Relaxed structures: Pm-3m FeNi3(110) on R-3m Bi(01-12)

4 cells of FeNi3(110) on 3 of Bi(01-12), with [1-10] along [01-1-1]; the film is strained by −3.2% and −3.3% in the plane and +3.6% along its normal. The learned potential PET-MAD placed the film on the substrate, for up to three pairs of terminations. DFT then relaxed up to 6 Å on each side of the interface, with the rest of the substrate held and the rest of the film rigid, and the same atoms of each slab alone.

The interface (24 Bi, 20 Fe and 60 Ni atoms), relaxed in r2SCAN+rVV10:
104
Lattice="0 4.7916 0 -13.5711 0 0 0 0 38.4" pbc="T T F"
Bi -9.057 3.027 7.518
Bi -4.533 3.027 7.518
Bi -0.009 3.027 7.518
Bi -11.318 0.256 7.581
Bi -6.794 0.256 7.581
Bi -2.271 0.256 7.581
Bi -11.317 0.551 10.632
Bi -6.793 0.551 10.632
Bi -2.27 0.551 10.632
Bi -9.055 2.61 10.595
Bi -4.531 2.61 10.595
Bi -0.007 2.61 10.595
Bi -2.243 0.098 13.741
Bi -9.034 2.978 13.705
Bi -6.729 0.153 13.93
Bi -13.516 2.885 13.869
Bi -4.527 2.88 13.891
Bi -11.323 0.161 13.956
Bi -8.843 2.303 16.878
Bi -2.059 4.665 16.901
Bi -4.087 2.18 17.417
Bi -0.049 2.174 17.442
Bi -10.85 4.782 17.445
Bi -6.842 4.779 17.477
Ni -8.844 1.053 19.283
Ni -2.059 1.099 19.294
Ni -12.232 1.073 19.419
Ni -5.432 1.075 19.422
Fe -12.236 3.469 19.434
Fe -8.843 3.461 19.365
Fe -5.429 3.465 19.436
Fe -2.058 3.475 19.374
Ni -10.504 2.271 20.63
Ni -7.171 2.271 20.624
Ni -0.367 2.271 20.641
Ni -10.524 4.67 20.641
Ni -7.15 4.669 20.633
Ni -3.715 4.669 20.639
Ni -0.389 4.67 20.631
Ni -3.736 2.27 20.651
Fe -12.23 1.074 21.902
Fe -8.836 1.076 21.897
Fe -5.447 1.074 21.903
Fe -2.049 1.072 21.904
Ni -12.23 3.47 21.903
Ni -8.836 3.475 21.909
Ni -5.447 3.47 21.905
Ni -2.05 3.465 21.916
Ni -10.532 2.273 23.181
Ni -7.142 2.273 23.182
Ni -3.749 2.274 23.187
Ni -0.353 2.274 23.187
Ni -10.533 4.666 23.184
Ni -7.142 4.666 23.185
Ni -3.749 4.667 23.184
Ni -0.354 4.666 23.184
Ni -12.229 1.074 24.45
Ni -8.837 1.075 24.45
Ni -5.445 1.074 24.45
Ni -2.051 1.073 24.45
Fe -12.228 3.47 24.454
Fe -8.837 3.47 24.452
Fe -5.445 3.47 24.454
Fe -2.051 3.47 24.454
Ni -10.533 2.272 25.716
Ni -7.141 2.272 25.716
Ni -3.748 2.272 25.716
Ni -0.355 2.272 25.716
Ni -10.533 4.668 25.716
Ni -7.141 4.668 25.716
Ni -3.748 4.668 25.716
Ni -0.355 4.668 25.716
Fe -12.23 1.074 27
Fe -8.837 1.074 27
Fe -5.444 1.074 27
Fe -2.051 1.074 27
Ni -12.23 3.47 27
Ni -8.837 3.47 27
Ni -5.444 3.47 27
Ni -2.051 3.47 27
Ni -10.533 2.272 28.283
Ni -7.141 2.272 28.283
Ni -3.748 2.272 28.283
Ni -0.355 2.272 28.283
Ni -10.533 4.668 28.283
Ni -7.141 4.668 28.283
Ni -3.748 4.668 28.283
Ni -0.355 4.668 28.283
Ni -12.23 1.074 29.567
Ni -8.837 1.074 29.567
Ni -5.444 1.074 29.567
Ni -2.051 1.074 29.567
Fe -12.23 3.47 29.567
Fe -8.837 3.47 29.567
Fe -5.444 3.47 29.567
Fe -2.051 3.47 29.567
Ni -10.533 2.272 30.85
Ni -7.141 2.272 30.85
Ni -3.748 2.272 30.85
Ni -0.355 2.272 30.85
Ni -10.533 4.668 30.85
Ni -7.141 4.668 30.85
Ni -3.748 4.668 30.85
Ni -0.355 4.668 30.85

The strained slab of Pm-3m FeNi3(110) alone (20 Fe and 60 Ni atoms), relaxed in r2SCAN+rVV10:
80
Lattice="0 4.7916 0 -13.5711 0 0 0 0 25.6" pbc="T T F"
Fe -12.23 3.469 7.136
Fe -8.837 3.469 7.136
Fe -5.444 3.469 7.136
Fe -2.051 3.469 7.135
Ni -12.23 1.073 7.168
Ni -8.837 1.073 7.168
Ni -5.444 1.073 7.168
Ni -2.051 1.073 7.168
Ni -10.533 2.276 8.309
Ni -7.141 2.276 8.309
Ni -3.748 2.276 8.309
Ni -0.355 2.276 8.309
Ni -10.533 4.663 8.309
Ni -7.141 4.663 8.309
Ni -3.748 4.663 8.309
Ni -0.355 4.663 8.309
Fe -12.23 1.073 9.627
Fe -8.837 1.073 9.627
Fe -5.444 1.073 9.627
Fe -2.051 1.073 9.627
Ni -12.23 3.469 9.613
Ni -8.837 3.469 9.613
Ni -5.444 3.469 9.613
Ni -2.051 3.469 9.613
Ni -10.533 2.272 10.899
Ni -7.141 2.272 10.899
Ni -3.748 2.272 10.899
Ni -0.355 2.272 10.899
Ni -10.533 4.666 10.899
Ni -7.141 4.666 10.899
Ni -3.748 4.666 10.899
Ni -0.355 4.666 10.899
Ni -12.23 1.073 12.173
Ni -8.837 1.073 12.173
Ni -5.444 1.073 12.173
Ni -2.051 1.073 12.173
Fe -12.23 3.469 12.176
Fe -8.837 3.469 12.176
Fe -5.444 3.469 12.176
Fe -2.051 3.469 12.176
Ni -10.533 2.272 13.442
Ni -7.141 2.272 13.442
Ni -3.748 2.272 13.442
Ni -0.355 2.272 13.442
Ni -10.533 4.667 13.442
Ni -7.141 4.667 13.442
Ni -3.748 4.667 13.442
Ni -0.355 4.667 13.442
Fe -12.23 1.074 14.725
Fe -8.837 1.074 14.725
Fe -5.444 1.074 14.725
Fe -2.051 1.074 14.725
Ni -12.23 3.469 14.725
Ni -8.837 3.469 14.725
Ni -5.444 3.469 14.725
Ni -2.051 3.469 14.725
Ni -10.533 2.272 16.009
Ni -7.141 2.272 16.009
Ni -3.748 2.272 16.009
Ni -0.355 2.272 16.009
Ni -10.533 4.667 16.009
Ni -7.141 4.667 16.009
Ni -3.748 4.667 16.009
Ni -0.355 4.667 16.009
Ni -12.23 1.074 17.292
Ni -8.837 1.074 17.292
Ni -5.444 1.074 17.292
Ni -2.051 1.074 17.292
Fe -12.23 3.469 17.292
Fe -8.837 3.469 17.292
Fe -5.444 3.469 17.292
Fe -2.051 3.469 17.292
Ni -10.533 2.272 18.576
Ni -7.141 2.272 18.576
Ni -3.748 2.272 18.576
Ni -0.355 2.272 18.576
Ni -10.533 4.667 18.576
Ni -7.141 4.667 18.576
Ni -3.748 4.667 18.576
Ni -0.355 4.667 18.576

The interface (24 Bi, 20 Fe and 60 Ni atoms), relaxed in r2SCAN+rVV10:
104
Lattice="0 4.7916 0 -13.5711 0 0 0 0 38.4" pbc="T T F"
Bi -9.057 3.027 7.632
Bi -4.533 3.027 7.632
Bi -0.009 3.027 7.632
Bi -11.318 0.256 7.695
Bi -6.794 0.256 7.695
Bi -2.271 0.256 7.695
Bi -11.317 0.551 10.745
Bi -6.793 0.551 10.745
Bi -2.27 0.551 10.745
Bi -9.055 2.61 10.708
Bi -4.531 2.61 10.708
Bi -0.007 2.61 10.708
Bi -4.505 2.965 13.844
Bi -11.29 0.208 13.892
Bi -6.769 0.188 14.011
Bi -2.241 0.189 14.01
Bi -13.55 2.975 13.952
Bi -9.03 2.975 13.953
Bi -4.506 0.44 16.728
Bi -11.293 2.773 16.759
Bi -13.286 0.402 17.501
Bi -9.301 0.403 17.505
Bi -6.491 2.806 17.505
Bi -2.522 2.806 17.506
Ni -11.293 1.58 19.175
Ni -4.506 1.593 19.176
Ni -11.293 4.006 19.16
Ni -4.506 4.014 19.155
Ni -7.886 1.589 19.338
Ni -1.125 1.589 19.338
Ni -7.888 4.008 19.337
Ni -1.123 4.008 19.337
Fe -12.953 2.796 20.444
Fe -9.63 2.796 20.442
Ni -12.97 0.399 20.535
Ni -9.613 0.399 20.535
Ni -6.161 0.403 20.521
Ni -2.85 0.403 20.52
Fe -6.162 2.801 20.499
Fe -2.849 2.801 20.499
Ni -11.291 1.605 21.78
Ni -7.897 1.605 21.792
Ni -4.506 1.601 21.797
Ni -1.115 1.605 21.792
Ni -11.291 3.988 21.78
Ni -7.897 3.991 21.791
Ni -4.506 3.997 21.795
Ni -1.114 3.991 21.792
Fe -12.984 0.402 23.034
Fe -9.598 0.402 23.034
Fe -6.209 0.403 23.038
Fe -2.803 0.403 23.038
Ni -12.988 2.798 23.047
Ni -9.594 2.798 23.047
Ni -6.203 2.798 23.057
Ni -2.808 2.798 23.057
Ni -11.291 1.6 24.32
Ni -7.9 1.599 24.323
Ni -4.506 1.599 24.322
Ni -1.111 1.599 24.323
Ni -11.291 3.996 24.32
Ni -7.9 3.997 24.322
Ni -4.506 3.997 24.321
Ni -1.111 3.997 24.322
Ni -12.988 0.402 25.584
Ni -9.595 0.402 25.584
Ni -6.202 0.402 25.584
Ni -2.809 0.402 25.584
Fe -12.988 2.798 25.584
Fe -9.595 2.798 25.584
Fe -6.202 2.798 25.584
Fe -2.809 2.798 25.584
Ni -11.291 1.6 26.867
Ni -7.898 1.6 26.867
Ni -4.506 1.6 26.867
Ni -1.113 1.6 26.867
Ni -11.291 3.996 26.867
Ni -7.898 3.996 26.867
Ni -4.506 3.996 26.867
Ni -1.113 3.996 26.867
Fe -12.988 0.402 28.151
Fe -9.595 0.402 28.151
Fe -6.202 0.402 28.151
Fe -2.809 0.402 28.151
Ni -12.988 2.798 28.151
Ni -9.595 2.798 28.151
Ni -6.202 2.798 28.151
Ni -2.809 2.798 28.151
Ni -11.291 1.6 29.434
Ni -7.898 1.6 29.434
Ni -4.506 1.6 29.434
Ni -1.113 1.6 29.434
Ni -11.291 3.996 29.434
Ni -7.898 3.996 29.434
Ni -4.506 3.996 29.434
Ni -1.113 3.996 29.434
Ni -12.988 0.402 30.718
Ni -9.595 0.402 30.718
Ni -6.202 0.402 30.718
Ni -2.809 0.402 30.718
Fe -12.988 2.798 30.718
Fe -9.595 2.798 30.718
Fe -6.202 2.798 30.718
Fe -2.809 2.798 30.718

The strained slab of Pm-3m FeNi3(110) alone (20 Fe and 60 Ni atoms), relaxed in r2SCAN+rVV10:
80
Lattice="0 4.7916 0 -13.5711 0 0 0 0 25.6" pbc="T T F"
Ni -11.291 1.602 7.145
Ni -7.898 1.602 7.145
Ni -4.506 1.602 7.145
Ni -1.113 1.602 7.145
Ni -11.291 3.997 7.145
Ni -7.898 3.997 7.145
Ni -4.506 3.997 7.145
Ni -1.113 3.997 7.145
Ni -12.988 0.404 8.338
Ni -9.595 0.404 8.338
Ni -6.202 0.404 8.338
Ni -2.809 0.404 8.338
Fe -12.988 2.8 8.306
Fe -9.595 2.8 8.306
Fe -6.202 2.8 8.306
Fe -2.809 2.8 8.306
Ni -11.291 1.604 9.629
Ni -7.898 1.604 9.629
Ni -4.506 1.604 9.629
Ni -1.113 1.604 9.629
Ni -11.291 3.994 9.629
Ni -7.898 3.994 9.629
Ni -4.506 3.994 9.629
Ni -1.113 3.994 9.629
Fe -12.988 0.403 10.885
Fe -9.595 0.403 10.885
Fe -6.202 0.403 10.885
Fe -2.809 0.403 10.885
Ni -12.988 2.799 10.898
Ni -9.595 2.799 10.898
Ni -6.202 2.799 10.898
Ni -2.809 2.799 10.898
Ni -11.291 1.599 12.167
Ni -7.898 1.599 12.167
Ni -4.506 1.599 12.167
Ni -1.113 1.599 12.167
Ni -11.291 3.999 12.167
Ni -7.898 3.999 12.167
Ni -4.506 3.999 12.167
Ni -1.113 3.999 12.167
Ni -12.988 0.403 13.442
Ni -9.595 0.403 13.442
Ni -6.202 0.403 13.442
Ni -2.809 0.403 13.442
Fe -12.988 2.799 13.442
Fe -9.595 2.799 13.442
Fe -6.202 2.799 13.442
Fe -2.809 2.799 13.442
Ni -11.291 1.601 14.725
Ni -7.898 1.601 14.725
Ni -4.506 1.601 14.725
Ni -1.113 1.601 14.725
Ni -11.291 3.997 14.725
Ni -7.898 3.997 14.725
Ni -4.506 3.997 14.725
Ni -1.113 3.997 14.725
Fe -12.988 0.403 16.009
Fe -9.595 0.403 16.009
Fe -6.202 0.403 16.009
Fe -2.809 0.403 16.009
Ni -12.988 2.799 16.009
Ni -9.595 2.799 16.009
Ni -6.202 2.799 16.009
Ni -2.809 2.799 16.009
Ni -11.291 1.601 17.292
Ni -7.898 1.601 17.292
Ni -4.506 1.601 17.292
Ni -1.113 1.601 17.292
Ni -11.291 3.997 17.292
Ni -7.898 3.997 17.292
Ni -4.506 3.997 17.292
Ni -1.113 3.997 17.292
Ni -12.988 0.403 18.576
Ni -9.595 0.403 18.576
Ni -6.202 0.403 18.576
Ni -2.809 0.403 18.576
Fe -12.988 2.799 18.576
Fe -9.595 2.799 18.576
Fe -6.202 2.799 18.576
Fe -2.809 2.799 18.576
